Relaxed surfaces of PbS (Cmcm)

Miller indices refer to the conventional cell with roughly a = 4.1 Å, b = 11.7 Å, c = 4.2 Å. A slab's termination, or an adsorbate's site, needn't be the most stable one. Unless it was free, the lattice is the bulk crystal's, which may come from another functional.

A (010) slab (6 Pb and 6 S atoms), relaxed in r2SCAN+rVV10:
12
Lattice="4.1306 0 0 0 4.2582 0 0 0 29.0273" pbc="T T F"
Pb 0 3.194 7.207
S 2.065 1.065 7.421
S 0 3.194 9.87
Pb 2.065 1.065 10.087
Pb 2.065 3.194 13.074
S 0 1.065 13.277
S 2.065 3.194 15.751
Pb 0 1.065 15.953
Pb 0 3.194 18.941
S 2.065 1.065 19.157
S 0 3.194 21.606
Pb 2.065 1.065 21.82
